Relaxed structures: Au3V on amorphous ZrO2

The learned potential PET-MAD made the oxide and the electrode by melting and quenching. DFT then relaxed the atoms toward forces of 0.1 eV/Å.

A periodic stack of oxide and electrode (Au56O84V19Zr42), relaxed in r2SCAN:
201
Lattice="10.5 0 0 0 10.5 0 0 0 27.4506" pbc="T T T"
Zr 3.41 2.424 0.143
O 6.671 5.249 0.055
Zr 1.064 5.806 0.276
Zr 9.383 9.218 0.628
O 8.052 7.513 0.735
Zr 10.01 2.224 0.844
Zr 6.747 0.917 1.019
O 0.444 4.095 1.119
O 0.21 7.591 1.137
O 0.24 0.267 1.226
O 5.242 2.628 1.245
O 5.018 7.984 1.19
O 3.517 0.413 1.263
O 7.965 2.682 1.403
Zr 6.691 4.298 1.842
O 7.671 9.729 1.756
O 4.809 5.474 1.855
O 2.585 8.704 2.043
O 2.589 2.585 2.079
O 2.062 5.925 2.174
Zr 7.096 7.812 2.421
Zr 1.88 0.097 2.497
Zr 3.822 7.105 2.707
O 10.402 2.361 2.93
O 7.589 5.785 2.884
O 5.902 0.8 2.993
Zr 1.309 3.952 3.148
Zr 0.724 7.44 3.14
Zr 4.366 2.303 3.304
O 8.873 7.904 3.464
O 10.472 5.538 3.611
O 0.563 9.472 3.613
O 5.96 3.671 3.709
O 5.491 7.636 3.838
O 8.575 0.507 4.018
O 2.924 0.846 4.107
O 3.205 3.939 4.182
O 2.493 7.34 4.286
Zr 8.804 6.038 4.672
Zr 6.634 0.457 4.883
Zr 9.543 2.174 4.893
O 0.888 3.213 5.098
O 8.56 4.082 5.05
Zr 9.571 9.515 5.083
O 5.022 1.889 5.275
O 10.439 7.538 5.399
O 6.873 5.99 5.639
O 7.555 9.104 5.564
O 5.065 9.739 5.605
Zr 6.458 3.75 5.665
O 7.545 2.005 5.83
Zr 5.861 7.785 5.906
Zr 3.441 0.353 6.049
O 10.19 0.649 6.005
Zr 2.611 3.82 6.128
Zr 2.068 7.454 6.252
O 2.111 9.478 6.335
O 1.718 5.489 6.451
O 4.084 7.226 6.539
O 4.716 4.161 6.794
O 2.742 1.976 7.139
Au 9.628 6.3 7.67
Au 5.695 1.134 8.495
V 4.667 3.949 8.656
Au 7.014 6.219 8.653
Au 7.494 3.468 8.788
Au 6.299 8.957 8.839
V 3.288 2.297 8.902
Au 4.086 6.978 8.9
Au 9.015 8.591 8.99
Au 8.482 0.824 9.053
Au 0.337 2.52 9.141
Au 2.088 4.794 9.101
Au 1.219 7.561 9.193
Au 0.842 10.306 9.175
Au 3.656 9.855 9.34
Au 9.816 4.947 9.959
Au 5.45 2.534 10.841
Au 5.615 5.511 10.985
V 2.8 6.623 11.237
Au 1.962 1.395 11.264
V 8.059 6.662 11.27
Au 9.094 2.695 11.429
Au 3.228 3.909 11.532
V 4.217 7.901 11.527
V 1.802 9.263 11.544
Au 9.488 9.751 11.509
Au 6.76 8.912 11.714
Au 0.153 7.133 11.9
Au 4.445 0.079 12.062
Au 7.217 1.055 12.314
Au 0.646 4.387 12.426
V 8.465 5.27 12.36
Au 6.424 3.634 13.137
V 10.42 1.173 13.356
Au 4.514 5.775 13.451
V 2.291 10.307 13.634
Au 2.378 7.58 13.731
Au 2.303 2.488 13.803
V 0.26 9.216 13.758
Au 7.633 7.281 14.005
Au 5.102 8.607 14.074
Au 8.168 9.97 14.36
Au 10.146 6.346 14.593
Au 5.638 0.916 14.694
V 8.121 2.118 14.77
Au 2.156 5.046 14.911
Au 10.38 3.464 15.06
Au 7.847 4.76 15.237
Au 4.547 3.554 15.275
V 0.138 0.801 15.397
V 5.78 6.575 15.869
Au 3.183 1.105 16.023
V 3.992 6.815 15.988
Au 2.083 9.126 16.063
Au 9.726 8.768 16.242
V 7.482 0.353 16.82
Au 5.215 9.352 16.755
Au 1.079 6.676 16.912
V 6.225 2.211 17.005
V 8.641 2.492 16.972
Au 1.222 2.254 17.808
Au 4.989 4.789 17.804
Au 7.59 4.658 18.084
Au 10.252 4.52 18.162
Au 9.742 0.514 18.341
Au 2.428 4.713 18.355
Au 9.058 6.97 18.411
Au 3.996 2.31 18.499
Au 6.098 7.244 18.506
Au 3.25 7.551 18.555
Au 2.776 10.392 18.775
Au 0.639 8.716 18.886
V 5.583 0.227 19.033
Au 7.773 9.271 18.96
V 7.3 1.653 19.287
O 6.664 3.042 20.441
O 4.776 5.274 20.786
O 5.461 10.492 20.864
O 8.09 1.202 21.14
O 8.5 5.164 21.052
Zr 0.075 5.29 21.333
Zr 6.659 6.192 21.256
O 1.231 6.943 21.312
O 3.424 2.01 21.403
O 10.297 3.134 21.482
Zr 4.95 3.332 21.548
O 7.125 8.097 21.487
O 2.021 4.49 21.573
Zr 0.871 8.967 21.723
O 1.494 0.39 21.941
Zr 8.247 3.166 21.86
Zr 3.261 6.24 21.929
O 3.019 8.604 21.986
Zr 7.264 10.034 21.99
Zr 3.724 10.46 22.051
Zr 1.6 2.514 22.214
O 9.392 9.274 22.183
O 6.648 4.463 22.596
O 5.189 6.829 22.669
O 5.707 2.15 23.209
O 4.035 4.239 23.159
O 10.19 5.41 23.234
O 5.467 9.826 23.39
O 8.728 2.941 23.83
O 0.764 8.478 23.834
O 3.22 0.75 23.876
O 2.838 6.413 23.866
O 7.849 0.058 23.989
O 1.493 2.99 24.191
Zr 9.316 9.088 24.246
Zr 5.567 7.91 24.281
O 7.647 7.797 24.363
Zr 6.068 3.922 24.518
O 10.273 0.375 24.892
Zr 2.955 4.474 24.904
Zr 5.115 0.94 24.954
Zr 9.795 4.556 25.014
O 7.771 5.066 25.054
Zr 2.092 7.742 25.227
O 3.904 8.69 25.221
Zr 8.572 1.531 25.319
O 4.877 5.411 25.298
Zr 1.709 0.805 25.383
O 4.255 2.879 25.479
O 1.294 5.613 25.619
O 6.672 2.208 25.661
O 9.321 8.496 26.219
O 3.587 0.717 26.328
O 9.644 2.952 26.311
Zr 7.881 6.757 26.316
O 5.924 7.471 26.268
O 1.765 9.485 26.367
O 9.655 5.76 26.69
O 1.48 2.001 26.976
O 5.756 10.454 26.966
O 3.116 4.503 27.135
O 2.892 7.175 27.127
O 8.602 0.675 27.283
Zr 4.766 6.06 27.306
Zr 3.791 9.337 27.44

A periodic stack of oxide and electrode (Au56O84V19Zr42), relaxed in r2SCAN:
201
Lattice="10.5 0 0 0 10.5 0 0 0 27.3685" pbc="T T T"
Zr 2.848 3.282 0.254
O 6.509 9.81 0.277
Zr 7.808 1.083 0.401
Zr 7.465 5.796 0.469
O 3.68 1.373 0.573
Zr 10.088 3.385 0.637
O 1.388 4.566 1.073
O 3.534 6.49 1.339
O 0.769 7.295 1.257
Zr 9.682 8.846 1.37
O 0.855 2.126 1.594
O 8.37 2.808 1.575
O 9.298 5.163 1.56
Zr 2.637 8.511 1.722
O 6.348 1.251 1.961
O 6.509 5.104 2.123
O 0.974 9.708 2.079
O 8.998 0.168 2.247
O 3.944 3.388 2.166
O 4.132 9.824 2.284
Zr 4.428 1.427 2.587
O 8.646 7.693 2.556
Zr 0.7 5.748 2.727
Zr 4.416 5.291 2.824
Zr 0.43 0.933 3.087
Zr 8.098 4.168 3.19
O 6.674 9.379 3.432
O 2.903 7.961 3.613
O 2.518 1.141 3.653
Zr 7.493 0.779 3.794
O 2.433 5.178 3.801
O 5.206 6.875 3.826
O 6.721 2.961 3.942
O 9.344 2.068 3.984
O 9.99 4.673 3.968
Zr 4.821 8.962 4.187
O 0.447 7.088 4.3
O 5.283 0.793 4.422
Zr 7.842 8.005 4.391
O 7.701 5.811 4.71
O 4.723 4.487 4.819
O 8.736 9.801 4.848
O 0.564 0.354 5.231
Zr 2.127 7.512 5.496
Zr 2.543 0.823 5.636
O 3.387 9.46 5.588
O 1.269 2.797 5.712
Zr 2.685 4.223 5.7
O 6.165 8.093 5.675
O 7.559 1.543 5.829
Zr 5.843 2.618 5.755
Zr 9.789 5.768 5.753
Zr 5.748 6.073 5.795
O 3.786 2.402 5.947
Zr 9.725 2.196 6.019
O 8.984 7.588 6.191
O 1.267 5.655 6.27
O 3.744 6.415 6.48
Zr 9.841 9.508 6.521
O 9.25 4.039 6.607
O 1.076 8.597 6.726
O 6.358 4.313 6.841
O 9.687 0.783 7.428
V 4.116 6.092 8.421
Au 3.197 3.667 8.635
V 5.703 4.599 8.555
Au 4.878 9.353 8.649
Au 2.77 0.748 8.749
Au 5.416 1.657 8.693
Au 8.914 4.806 8.911
Au 7.605 9.687 8.9
Au 8.142 2.039 8.993
Au 1.137 5.679 9
Au 6.552 7.096 8.963
Au 9.366 7.546 9.111
Au 2.392 8.302 9.179
Au 0.672 2.811 9.298
Au 6.458 3.112 11.03
Au 5 5.499 11.016
Au 9.255 0.483 11.113
Au 1.5 0.954 11.213
Au 3.744 2.63 11.202
V 7.876 5.728 11.166
Au 0.551 8.738 11.207
V 10.124 6.098 11.338
Au 3.771 9.687 11.286
Au 6.44 0.208 11.369
Au 9.167 3.29 11.361
Au 2.442 6.432 11.361
V 8.428 8.458 11.536
Au 1.286 3.904 12.025
Au 5.939 7.89 11.959
V 3.878 4.575 13.347
V 9.524 4.961 13.336
V 8.3 7.029 13.29
V 8.013 1.47 13.399
Au 6.767 4.638 13.443
Au 0.041 1.741 13.545
V 9.531 9.636 13.46
Au 1.837 9.813 13.529
Au 5.51 2.139 13.682
Au 0.499 7.161 13.703
Au 3.464 7.435 13.693
Au 2.777 2.129 13.838
V 7.232 9.771 13.787
Au 4.589 10.019 13.908
V 2.331 5.093 14.11
Au 5.971 7.396 14.84
Au 8.789 3.233 15.361
V 8.9 0.618 15.596
Au 8.625 8.438 15.711
Au 4.944 4.964 15.76
Au 8.02 5.758 15.82
Au 1.258 0.926 15.911
V 6.763 1.363 15.866
Au 0.315 5.176 15.914
Au 0.889 8.666 15.944
V 6.212 9.662 16.149
Au 3.627 8.704 16.236
Au 4.11 1.045 16.251
Au 2.631 3.517 16.322
V 0.228 2.833 17.338
Au 2.102 6.621 17.621
Au 8.19 2.367 18.03
Au 7.198 7.523 18.071
Au 10.474 10.252 18.115
Au 6.596 4.845 18.242
Au 10.048 7.519 18.204
Au 7.621 10.217 18.18
Au 5.47 2.234 18.343
Au 9.305 4.892 18.418
Au 4.536 7.325 18.598
V 4.386 10.044 18.623
Au 2.563 1.651 18.667
V 1.417 4.305 18.669
V 2.466 9.293 18.699
Au 3.977 4.516 18.752
Au 0.018 1.959 19.74
O 1.426 5.13 20.397
O 8.417 9.031 20.436
O 5.064 10.196 20.359
O 1.959 8.647 20.575
Zr 2.97 6.576 20.88
Zr 10.253 8.711 20.978
O 6.269 3.225 21.129
Zr 6.714 9.452 21.3
O 10.316 0.199 21.387
O 9.463 3.363 21.357
O 9.589 6.615 21.749
Zr 3.419 9.918 21.658
Zr 4.576 3.229 22.049
Zr 0.16 4.872 21.97
O 4.089 7.913 21.951
O 3.82 5.141 22.076
O 3.421 1.552 22.213
O 7.53 0.546 22.29
O 6.863 7.731 22.365
Zr 7.76 3.282 22.492
O 1.685 6.561 22.731
O 5.259 9.869 22.933
O 10.152 8.865 23.076
Zr 9.464 0.319 23.209
O 2.289 9.964 23.399
O 1.277 3.961 23.514
O 6.846 4.877 23.46
Zr 8.404 6.482 23.482
O 5.97 2.505 23.592
O 9.263 4.57 23.575
Zr 5.311 7.855 23.792
O 8.56 2.113 24.004
Zr 2.822 5.338 24.029
O 0.508 1.325 24.095
O 3.795 3.479 24.099
Zr 2.569 1.623 24.204
Zr 1.362 8.269 24.181
Zr 6.357 0.594 24.263
O 3.347 7.598 24.575
O 8.038 9.976 24.642
O 10.104 6.814 24.681
O 4.848 5.838 24.831
O 7.158 7.268 24.813
Zr 10.182 3.095 24.892
O 4.064 0.814 25.184
Zr 5.759 4.011 25.165
O 5.615 9.24 25.333
O 1.782 2.679 25.972
O 2.191 5.793 25.959
O 1.026 8.396 26.085
O 6.406 1.446 26.209
Zr 7.51 8.701 26.241
O 10.148 4.591 26.298
O 7.217 4.465 26.432
O 9.365 2.113 26.609
Zr 0.307 6.519 26.578
Zr 4.058 6.699 26.679
O 4.354 4.33 26.815
Zr 4.705 10.406 26.944
O 6.028 7.042 27.215
O 8.842 7.308 27.224
O 3.591 8.684 27.236
O 8.96 9.91 27.166

A periodic stack of oxide and electrode (Au56O84V19Zr42), relaxed in r2SCAN:
201
Lattice="10.5 0 0 0 10.5 0 0 0 27.3437" pbc="T T T"
O 2.56 1.974 0.041
O 5.274 5.163 0.045
Zr 7.249 9.296 0.043
Zr 3.546 3.909 0.151
Zr 7.179 1.954 0.292
O 9.135 3.033 0.279
O 1.352 8.069 0.493
O 9.252 8.595 0.701
O 0.491 0.606 0.798
O 8.317 0.398 0.982
O 2.553 5.491 1.021
O 7.577 5.838 1.098
O 5.794 0.178 1.15
O 3.033 10.215 1.371
Zr 5.553 6.614 1.474
O 10.34 5.716 1.576
O 0.928 3.198 1.673
O 4.185 8.019 1.826
O 6.868 8.252 1.871
O 7.086 2.922 2.068
Zr 2.138 1.508 2.176
O 3.616 3.357 2.227
Zr 9.365 3.624 2.292
Zr 8.816 7.012 2.295
Zr 2.098 8.509 2.333
Zr 9.664 10.416 2.469
Zr 1.928 4.764 2.925
Zr 5.102 9.663 2.933
O 10.326 8.377 3.039
O 9.677 1.851 3.242
Zr 5.422 2.454 3.222
O 1.24 10.382 3.155
O 3.936 0.972 3.297
O 8.439 5.095 3.317
O 5.601 5.914 3.273
O 2.009 6.774 3.408
O 6.333 0.729 3.811
O 0.181 4.239 4.012
O 3.401 9.072 4.014
O 1.941 2.17 4.211
O 8.788 10.052 4.257
O 8.368 7.262 4.436
O 6.056 8.791 4.544
O 2.806 4.847 4.777
O 5.343 3.299 4.942
Zr 2.479 0.158 4.963
Zr 6.105 6.785 4.97
Zr 9.168 5.318 5.179
Zr 9.915 8.528 5.222
Zr 0.175 2.473 5.364
Zr 2.411 6.893 5.475
Zr 7.154 10.323 5.51
O 0.184 6.584 5.588
O 1.43 8.836 5.596
O 4.352 6.789 5.764
O 0.597 0.578 6.017
O 8.961 3.452 5.953
O 7.186 5.352 5.963
Zr 3.389 3.408 6.123
O 3.636 1.273 6.289
O 7.026 1.539 6.411
O 1.435 3.278 6.623
Zr 6.706 3.439 6.708
O 8.641 9.261 6.655
O 4.862 3.769 7.403
V 1.273 9.998 7.458
V 3.332 0.313 7.831
Au 5.691 9.241 7.763
Au 3.12 8.239 8.145
Au 2.327 5.626 8.156
Au 0.336 7.626 8.366
Au 8.193 6.311 8.544
Au 5.478 6.514 8.51
V 8.652 9.314 8.57
Au 9.327 1.459 9.116
Au 1.615 1.776 9.072
Au 7.784 3.651 9.408
Au 6.854 0.526 9.785
Au 4.392 1.865 9.887
Au 10.41 5.335 9.893
V 6.95 8.335 9.93
Au 0.369 9.931 10.15
Au 5.33 4.472 10.428
V 9.132 7.851 10.408
Au 4.427 9.63 10.398
Au 2.581 4.065 10.483
Au 3.715 6.829 10.603
Au 0.042 2.967 11.177
Au 7.466 6.039 11.448
Au 2.322 1.314 11.757
Au 6.55 2.398 11.802
Au 2.19 8.797 11.877
Au 8.151 9.738 12.046
V 1.557 5.984 12.152
Au 5.847 8.07 12.4
Au 10.313 7.998 12.895
Au 0.141 0.269 13.012
Au 9.612 5.212 13.046
Au 4.205 5.349 12.95
Au 4.283 10.451 13.126
Au 8.934 2.438 13.371
Au 4.08 2.648 13.51
Au 1.276 3.314 13.632
Au 6.928 4.449 13.715
V 1.618 6.026 13.948
V 7.952 7.318 13.947
Au 3.712 7.788 14.147
Au 6.514 1.521 14.466
V 6.147 9.443 14.67
V 6.114 6.698 15.027
Au 8.736 9.966 15.028
Au 1.957 9.653 15.154
Au 4.763 4.499 15.564
Au 0.242 1.249 15.734
Au 10.138 7.567 15.699
V 4.281 0.628 15.792
V 8.471 5.372 15.79
Au 2.623 2.728 16.038
Au 0.579 4.678 16.053
Au 8.366 2.61 16.207
V 4.567 9.029 16.343
Au 2.309 7.023 16.444
V 7.357 8.044 16.371
V 6.705 0.202 16.876
V 7.134 4.977 17.055
Au 5.527 2.65 17.37
Au 2.32 0.516 17.743
Au 5.331 6.746 17.719
Au 3.434 4.843 17.997
Au 0.675 8.624 18.248
Au 8.875 6.724 18.321
Au 8.653 9.521 18.293
Au 9.378 4.029 18.351
V 0.982 5.874 18.46
V 4.878 0.363 18.598
Au 3.36 8.53 18.607
Au 1.426 3.129 18.687
V 6.133 9.063 18.731
Au 7.665 1.645 18.858
Au 10.388 0.954 19.06
O 1.412 6.095 20.223
O 4.654 0.758 20.509
O 6.369 8.926 20.684
O 4.104 4.037 20.836
O 2.254 9.187 20.9
O 6.934 3.102 20.982
O 9.84 8.096 21.036
Zr 4.242 9.259 21.156
Zr 3.142 5.663 21.352
Zr 0.504 9.82 21.408
Zr 5.045 2.498 21.569
O 4.402 7.23 21.65
O 9.588 4.506 21.758
Zr 0.089 6.313 21.809
Zr 7.905 8.268 21.815
O 6.964 6.195 21.909
O 1.169 1.238 22.066
Zr 7.631 4.271 22.326
Zr 0.236 2.903 22.515
O 1.515 4.522 22.514
O 8.85 9.986 22.632
O 1.699 7.035 22.752
O 3.758 2.2 23.144
O 3.831 9.894 23.079
O 9.177 6.961 23.155
O 5.973 3.604 23.299
O 3.886 5.325 23.285
O 8.935 2.475 23.369
Zr 5.519 6.512 23.426
O 1.141 9.623 23.359
O 6.391 0.869 23.562
O 6.773 8.38 23.603
Zr 2.376 0.784 23.87
Zr 8.396 0.644 24.224
O 1.272 2.599 24.355
Zr 2.418 4.452 24.447
Zr 2.18 8.078 24.43
O 4.291 7.814 24.452
Zr 5.36 9.65 24.518
O 7.103 5.749 24.559
Zr 5.466 2.416 24.864
Zr 8.691 7.367 25.041
O 4.156 0.808 25.185
O 2.216 6.239 25.413
O 3.962 3.723 25.454
O 0.273 7.808 25.511
O 8.717 9.372 25.565
O 10.085 0.969 25.658
O 2.082 9.889 25.667
O 6.932 0.602 25.94
O 7.058 3.269 25.945
O 9.355 5.77 26.193
O 1.417 4.167 26.438
O 7.14 7.421 26.462
O 5.204 9.244 26.48
Zr 7.321 5.202 26.559
Zr 0.116 9.587 26.628
Zr 0.46 2.375 26.886
Zr 0.816 6.198 27.076
Zr 4.139 0.367 27.215
O 5.098 2.269 27.277

A periodic stack of oxide and electrode (Au56O84V19Zr42), relaxed in r2SCAN:
201
Lattice="10.5 0 0 0 10.5 0 0 0 27.3955" pbc="T T T"
Zr 3.832 9.316 0.045
O 8.838 2.883 0.098
Zr 7.959 5.072 0.077
Zr 7.524 8.496 0.064
Zr 6.964 1.593 0.229
O 8.321 10.329 0.223
Zr 4.428 5.714 0.315
O 2.443 5.871 0.573
O 0.133 1.126 0.98
O 0.759 3.61 1.127
O 8.625 7.042 1.075
O 4.16 7.683 1.219
O 0.236 8.886 1.322
O 2.859 10.35 1.406
O 5.453 1.195 1.621
O 3.684 3.925 1.606
O 0.509 6.355 1.944
O 6.44 8.828 1.872
O 8.287 4.422 2.026
O 5.771 5.818 2.005
O 7.837 1.611 2.186
Zr 9.554 2.712 2.151
Zr 1.834 4.815 2.307
Zr 1.163 0.018 2.467
Zr 4.166 2.257 2.73
Zr 9.745 7.663 2.932
Zr 5.185 7.522 2.958
Zr 6.901 10.498 3.096
O 8.688 9.457 3.282
O 10.318 1.321 3.542
O 2.415 1.452 3.457
Zr 6.989 4.903 3.47
O 0.065 3.914 3.596
O 3.249 6.752 3.621
O 5.467 3.504 3.783
O 8.22 6.557 3.952
O 0.709 9.115 3.952
O 5.239 0.961 4.236
O 2.708 3.944 4.166
O 6.009 8.896 4.349
O 0.27 6.631 4.629
O 5.728 6.207 4.666
O 7.747 0.849 4.929
Zr 1.07 2.493 4.856
O 7.908 3.771 4.897
Zr 2.078 7.607 5.009
Zr 9.535 10.374 5.078
Zr 4.063 5.034 5.255
Zr 9.634 5.052 5.376
Zr 6.268 2.362 5.475
O 3.149 9.212 5.533
Zr 7.37 7.484 5.85
Zr 4.972 9.844 5.886
O 0.442 0.968 5.97
O 8.826 8.784 6.016
O 0.401 3.85 6.194
O 2.841 6.242 6.234
O 5.067 3.773 6.353
O 8.375 5.985 6.616
O 5.547 1.023 6.809
O 5.868 8.368 6.872
Au 4.79 7.532 8.912
Au 5.075 1.47 9.032
Au 3.72 3.953 9.004
Au 2.238 6.424 9.041
Au 2.38 9.235 9.11
Au 10.101 8.997 9.291
Au 7.665 0.961 9.44
Au 10.325 1.212 9.427
Au 8.749 3.566 9.411
Au 0.972 3.841 9.37
Au 7.185 5.964 9.379
Au 9.936 6.247 9.423
Au 2.462 1.428 9.51
Au 7.398 8.693 9.622
V 6.214 3.42 10.36
Au 4.764 9.698 10.593
Au 4.874 5.675 10.89
V 2.828 7.716 11.366
V 1.177 8.492 11.439
Au 1.098 5.6 11.638
V 5.368 1.689 11.715
V 7.742 2.249 11.781
Au 3.2 3.421 11.756
Au 8.145 5.019 11.863
Au 9.716 0.062 12.124
Au 10.225 3.109 12.21
Au 9.004 7.71 12.152
Au 7.053 9.964 12.156
Au 1.689 1.231 12.335
Au 5.383 7.759 12.639
V 5.824 3.771 12.662
Au 3.39 9.74 13.089
Au 3.693 5.595 13.429
Au 1.502 7.404 13.851
Au 6.806 1.601 14.136
Au 3.988 2.063 14.113
Au 6.858 6.024 14.088
Au 0.893 4.666 14.241
V 9.438 1.615 14.435
V 8.575 3.895 14.436
V 8.586 9.496 14.449
Au 0.794 9.955 14.502
Au 9.496 6.708 14.838
Au 5.751 9.517 14.774
Au 1.444 2.116 15.255
Au 5.772 3.921 15.498
Au 3.802 7.485 15.468
Au 3.223 10.449 15.868
Au 3.132 4.312 15.973
V 8.008 0.056 16.052
Au 7.389 7.781 16.277
V 10.067 3.971 16.405
V 8.043 2.619 16.457
V 7.907 5.168 16.537
Au 1.27 6.296 16.641
Au 5.539 1.271 16.661
Au 10.184 8.841 16.812
Au 10.103 1.174 17.168
V 5.244 6.067 17.221
V 5.247 8.603 17.407
Au 2.419 8.513 17.836
Au 9.507 6.547 18.194
Au 1.943 0.718 18.433
Au 1.286 3.475 18.414
Au 6.416 3.724 18.376
Au 3.929 2.715 18.59
Au 3.142 5.467 18.694
Au 7.169 1.035 18.908
Au 9.127 3.925 18.927
V 6.866 6.378 18.894
Au 7.839 8.855 18.871
Au 4.516 10.401 19.043
V 4.553 7.623 19.242
V 10.252 10.041 19.364
V 9.786 1.556 19.88
O 5.691 6.671 20.403
O 0.792 9.223 20.715
O 7.749 5.505 20.776
O 0.737 6.114 20.999
O 3.453 7.784 21.09
O 3.26 0.71 21.178
O 0.512 2.264 21.193
Zr 7.387 3.592 21.436
Zr 8.01 10.183 21.415
O 5.289 3.856 21.475
O 8.381 1.742 21.573
Zr 4.2 5.747 21.618
O 6.276 8.983 21.599
Zr 0.561 4.268 21.668
Zr 1.175 0.47 21.883
Zr 7.289 7.109 21.865
Zr 1.409 7.726 21.882
O 2.726 4.226 21.958
Zr 4.337 9.578 21.983
Zr 3.892 2.426 22.128
O 8.848 8.433 22.052
O 9.137 4.194 22.506
O 9.904 0.128 22.841
O 2.448 9.401 22.947
O 5.747 6.175 23.009
O 4.836 0.81 23.211
O 2.152 1.769 23.282
O 3.009 6.584 23.273
O 6.984 2.968 23.413
O 7.447 10.369 23.499
O 0.751 4.848 23.645
O 8.263 6.758 23.8
O 0.54 8.028 23.77
Zr 8.622 1.58 23.893
O 4.876 8.64 23.891
O 4.074 3.318 24.037
Zr 9.152 8.829 24.161
Zr 9.282 5.054 24.397
Zr 2.587 4.906 24.502
Zr 2.617 8.233 24.743
O 9.723 2.977 24.915
Zr 5.78 10.374 24.899
Zr 5.818 6.974 24.951
Zr 2.943 1.63 25.129
O 9.464 0.081 25.228
Zr 5.894 3.379 25.169
O 7.111 8.598 25.325
O 7.491 4.77 25.376
O 7.19 1.537 25.511
O 3.527 10.122 25.476
O 1.782 6.41 25.585
O 4.644 5.14 25.659
O 2.076 3.447 25.86
O 4.822 1.775 25.969
O 1.232 1.045 26.107
O 4.169 7.565 26.079
O 9.598 8.203 26.263
O 9.862 5.337 26.502
O 1.714 8.739 26.618
Zr 0.297 2.776 26.68
Zr 10.408 10.067 26.941
O 6.484 6.593 26.966
O 5.738 9.949 26.963
O 6.324 3.623 27.348
Zr 0.633 6.943 27.305
